Relaxed structures from a DFT study of TiBr4 adsorbed on bare monoclinic ZrO2(-111)

They can include metastable forms and reference structures, such as a clean host or a free molecule. Learned potentials proposed many of the starting structures, and made any amorphous part.

A slab (Br4O72TiZr36), relaxed in r2SCAN+rVV10 with the first 36 atoms held:
113
Lattice="11.9703 0 0 -4.9808 11.1149 0 0 0 30" pbc="T T F"
O 8.003 3.232 5
O 2.352 6.937 5
O -3.298 10.642 5
O 10.682 0.442 5.446
O 5.032 4.147 5.446
O -0.619 7.852 5.446
O 4.436 0.532 5.537
O -1.214 4.237 5.537
O 5.106 7.942 5.537
O 8.232 0.659 5.926
Zr 9.528 2.347 5.899
O 2.582 4.364 5.926
Zr 3.877 6.052 5.899
O -3.069 8.069 5.926
Zr -1.773 9.757 5.899
O 1.8 2.027 6.142
O 8.12 5.732 6.142
O 2.47 9.437 6.142
Zr 3.832 2.599 6.155
Zr -1.819 6.304 6.155
Zr 4.501 10.009 6.155
Zr 6.307 0.128 6.431
Zr 0.589 0.353 6.428
Zr 0.657 3.833 6.431
Zr 6.909 4.058 6.428
Zr 6.976 7.538 6.431
Zr 1.258 7.763 6.428
O 5.876 2.143 6.948
O 0.226 5.848 6.948
O 6.546 9.553 6.948
O -0.562 2.257 7.149
O 5.758 5.962 7.149
O 0.108 9.667 7.149
O 8.593 3.098 7.498
O 2.943 6.803 7.498
O -2.708 10.508 7.498
O 3.777 2.953 8.134
O -1.88 6.657 8.139
O 4.446 10.381 8.134
O 6.697 0.218 8.514
O 1.042 3.916 8.515
O 7.366 7.627 8.512
O 0.242 0.311 8.744
O 6.563 4.009 8.732
O 0.911 7.717 8.738
Zr 5.543 2.064 9.046
Zr -0.11 5.782 9.045
Zr 6.212 9.484 9.066
O 4.251 0.47 9.202
O -1.395 4.173 9.214
O 4.917 7.881 9.177
Zr -0.289 2.301 9.323
Zr 6.047 6.005 9.281
Zr 0.397 9.711 9.302
Zr 8.616 3.615 9.506
Zr 2.968 7.321 9.517
Zr -2.684 10.977 9.494
O 9.745 1.73 9.627
O 4.093 5.43 9.594
O -1.555 9.127 9.587
Zr 2.812 3.857 9.734
Zr 8.461 0.114 9.766
Zr -2.862 7.548 9.771
O 1.801 1.875 10.06
O 8.096 5.6 10.065
O 2.445 9.303 10.074
O 7.307 1.989 10.3
O 1.644 5.685 10.291
O -3.994 9.395 10.301
O 4.573 2.951 10.651
O -1.088 6.645 10.665
O 5.192 10.311 10.659
O 6.061 6.537 11.293
O 0.424 10.231 11.325
O -0.207 2.823 11.376
O 3.256 7.325 11.64
O 8.945 3.677 11.657
O -2.365 11.054 11.654
O 2.462 3.745 11.827
O 8.112 0.048 11.879
O -3.213 7.488 11.861
Zr 1.558 1.746 12.194
O 0.18 0.216 12.391
Zr 7.685 2.064 12.362
Zr 7.737 5.588 12.361
Zr 2.036 5.744 12.375
Zr 2.107 9.236 12.373
Zr -3.609 9.496 12.457
Zr 4.538 3.331 12.628
O 6.564 3.884 12.59
Zr -1.118 7.017 12.639
O 0.911 7.537 12.651
Zr 5.176 10.72 12.678
O 5.796 1.548 12.936
Zr -1.3 3.612 12.907
Zr 5.122 7.281 12.898
O 6.44 8.966 12.88
O 0.139 5.154 12.959
Zr -0.496 10.953 12.962
O -1.614 8.992 13.138
O 9.609 1.698 13.153
O 3.348 1.795 13.271
O 3.909 5.356 13.253
O -2.343 5.479 13.303
O 3.972 9.12 13.325
O 6.644 6.377 13.793
O 1.033 10.057 13.818
O 0.465 2.46 13.932
Br -3.13 10.784 15.053
Ti 0.141 1.731 15.477
Br 5.483 11.01 15.644
Br 10.321 3.474 15.804
Br 1.565 2.507 17.176

A slab (Br4O72TiZr36), relaxed in r2SCAN+rVV10 with the first 36 atoms held:
113
Lattice="11.9703 0 0 -4.9808 11.1149 0 0 0 30" pbc="T T F"
O 8.003 3.232 5
O 2.352 6.937 5
O -3.298 10.642 5
O 10.682 0.442 5.446
O 5.032 4.147 5.446
O -0.619 7.852 5.446
O 4.436 0.532 5.537
O -1.214 4.237 5.537
O 5.106 7.942 5.537
O 8.232 0.659 5.926
Zr 9.528 2.347 5.899
O 2.582 4.364 5.926
Zr 3.877 6.052 5.899
O -3.069 8.069 5.926
Zr -1.773 9.757 5.899
O 1.8 2.027 6.142
O 8.12 5.732 6.142
O 2.47 9.437 6.142
Zr 3.832 2.599 6.155
Zr -1.819 6.304 6.155
Zr 4.501 10.009 6.155
Zr 6.307 0.128 6.431
Zr 0.589 0.353 6.428
Zr 0.657 3.833 6.431
Zr 6.909 4.058 6.428
Zr 6.976 7.538 6.431
Zr 1.258 7.763 6.428
O 5.876 2.143 6.948
O 0.226 5.848 6.948
O 6.546 9.553 6.948
O -0.562 2.257 7.149
O 5.758 5.962 7.149
O 0.108 9.667 7.149
O 8.593 3.098 7.498
O 2.943 6.803 7.498
O -2.708 10.508 7.498
O 3.773 2.952 8.138
O -1.887 6.649 8.135
O 4.446 10.365 8.137
O 6.69 0.213 8.52
O 1.037 3.913 8.51
O 7.37 7.63 8.515
O 0.237 0.295 8.735
O 6.565 4.005 8.739
O 0.912 7.72 8.733
Zr -0.101 5.775 9.046
Zr 5.522 2.076 9.072
Zr 6.217 9.474 9.061
O 4.255 0.46 9.231
O -1.395 4.167 9.24
O 4.923 7.881 9.189
Zr -0.295 2.289 9.269
Zr 6.056 6.002 9.285
Zr 0.395 9.702 9.309
Zr 8.61 3.595 9.512
Zr 2.965 7.308 9.515
Zr -2.676 10.973 9.497
O 9.729 1.711 9.579
O 4.109 5.438 9.595
O -1.568 9.133 9.572
Zr 8.443 0.117 9.754
Zr 2.824 3.871 9.756
Zr -2.861 7.543 9.777
O 1.776 1.881 10.03
O 8.111 5.578 10.077
O 2.455 9.297 10.072
O 7.293 1.977 10.319
O 1.66 5.696 10.274
O -3.988 9.402 10.331
O -1.095 6.684 10.624
O 4.554 2.95 10.675
O 5.202 10.321 10.663
O -0.293 2.688 11.342
O 6.108 6.569 11.284
O 0.416 10.121 11.358
O 8.939 3.596 11.666
O 3.231 7.346 11.659
O -2.344 11.11 11.684
O 2.447 3.751 11.831
O 8.102 0.04 11.87
O -3.207 7.449 11.88
Zr 1.467 1.751 12.136
Zr 7.634 2.027 12.396
Zr 7.755 5.562 12.378
Zr 2.04 5.744 12.436
Zr 2.129 9.183 12.351
O 0.179 0.211 12.46
Zr -3.57 9.498 12.477
O 6.563 3.853 12.598
O 0.04 5.094 12.592
Zr -1.122 6.936 12.606
Zr 5.184 10.713 12.638
Zr 4.542 3.375 12.722
O 0.905 7.497 12.705
O 5.668 1.498 12.863
Zr -1.276 3.546 12.859
Zr 5.158 7.279 12.886
O 6.476 8.985 12.926
Zr -0.473 10.828 13.034
O 4.051 5.383 13.076
O -1.575 8.932 13.065
O 9.564 1.659 13.29
O 4.007 9.14 13.327
O -2.338 5.389 13.364
O 3.065 1.964 13.499
O 6.673 6.371 13.789
O 1.08 10.011 13.841
O 0.562 2.637 13.926
Ti 2.029 2.62 15.01
Br -2.861 10.759 15.011
Br 1.711 5.186 15.209
Br 4.55 3.247 15.604
Br 1.305 2.227 17.228
